Relaxed crystal structures

GdBO3 (P21/m), relaxed in r2SCAN:
{"group": "P2_1/m", "cell": {"a": 6.162, "b": 4.978, "c": 4.007, "beta": 110.08}, "sites": [["Gd", "2e", 0.2207, 0.75, 0.8383], ["B", "2e", 0.2572, 0.25, 0.2539], ["O", "2e", 0.3908, 0.25, 0.0437], ["O", "4f", 0.1716, 0.4875, 0.3294]]}

GdBO3 (P21/c), relaxed in r2SCAN:
{"group": "P2_1/c", "cell": {"a": 6.335, "b": 5.108, "c": 7.694, "beta": 107.43}, "sites": [["Gd", "4e", 0.2234, 0.2283, 0.1932], ["B", "4e", 0.2694, 0.7275, 0.4976], ["O", "4e", 0.1388, 0.5333, 0.3904], ["O", "4e", 0.2201, 0.5148, 0.9564], ["O", "4e", 0.4205, 0.6467, 0.6556]]}

GdBO3 (P-1), relaxed in r2SCAN:
{"group": "P-1", "cell": {"a": 5.089, "b": 6.599, "c": 3.788, "alpha": 106.3, "beta": 90.96, "gamma": 94.96}, "sites": [["Gd", "2i", 0.1677, 0.7441, 0.3908], ["B", "2i", 0.3149, 0.2482, 0.0085], ["O", "2i", 0.1207, 0.3664, 0.1931], ["O", "2i", 0.2315, 0.1014, 0.6807], ["O", "2i", 0.4253, 0.7151, 0.8806]]}

GdBO3 (P21/c), relaxed in r2SCAN:
{"group": "P2_1/c", "cell": {"a": 3.809, "b": 5.064, "c": 13.24, "beta": 108.17}, "sites": [["Gd", "4e", 0.5966, 0.8684, 0.8768], ["B", "4e", -0.0068, 0.3504, 0.8746], ["O", "4e", 0.1835, 0.1405, 0.934], ["O", "4e", 0.6544, 0.2879, 0.8028], ["O", "4e", 0.1089, 0.6061, 0.8898]]}

GdBO3 (P-1), relaxed in r2SCAN:
{"group": "P-1", "cell": {"a": 6.444, "b": 6.441, "c": 6.207, "alpha": 107.37, "beta": 107.63, "gamma": 92.83}, "sites": [["Gd", "2i", 0.2697, 0.8402, 0.0528], ["Gd", "2i", 0.1853, 0.28, 0.5597], ["B", "2i", 0.2397, 0.2847, 0.0211], ["B", "2i", 0.2769, 0.7681, 0.4853], ["O", "2i", 0.3547, 0.1334, 0.9109], ["O", "2i", 0.1278, 0.2176, 0.1514], ["O", "2i", 0.2263, 0.4718, -0.0368], ["O", "2i", 0.1283, 0.8848, 0.3723], ["O", "2i", 0.2043, 0.6631, 0.619], ["O", "2i", 0.47, 0.7592, 0.4424]]}

GdBS3 (P-1), relaxed in r2SCAN:
{"group": "P-1", "cell": {"a": 7.835, "b": 7.88, "c": 7.659, "alpha": 106.65, "beta": 109.64, "gamma": 90.08}, "sites": [["Gd", "2i", 0.2629, 0.8575, 0.0631], ["Gd", "2i", 0.1672, 0.2773, 0.5696], ["B", "2i", 0.2405, 0.2856, 0.0157], ["B", "2i", 0.2736, 0.7642, 0.4674], ["S", "2i", 0.3495, 0.1116, 0.891], ["S", "2i", 0.1306, 0.2108, 0.1607], ["S", "2i", 0.2174, 0.4833, 0.9431], ["S", "2i", 0.1089, 0.8995, 0.3547], ["S", "2i", 0.2031, 0.6556, 0.6158], ["S", "2i", 0.4693, 0.7503, 0.3969]]}
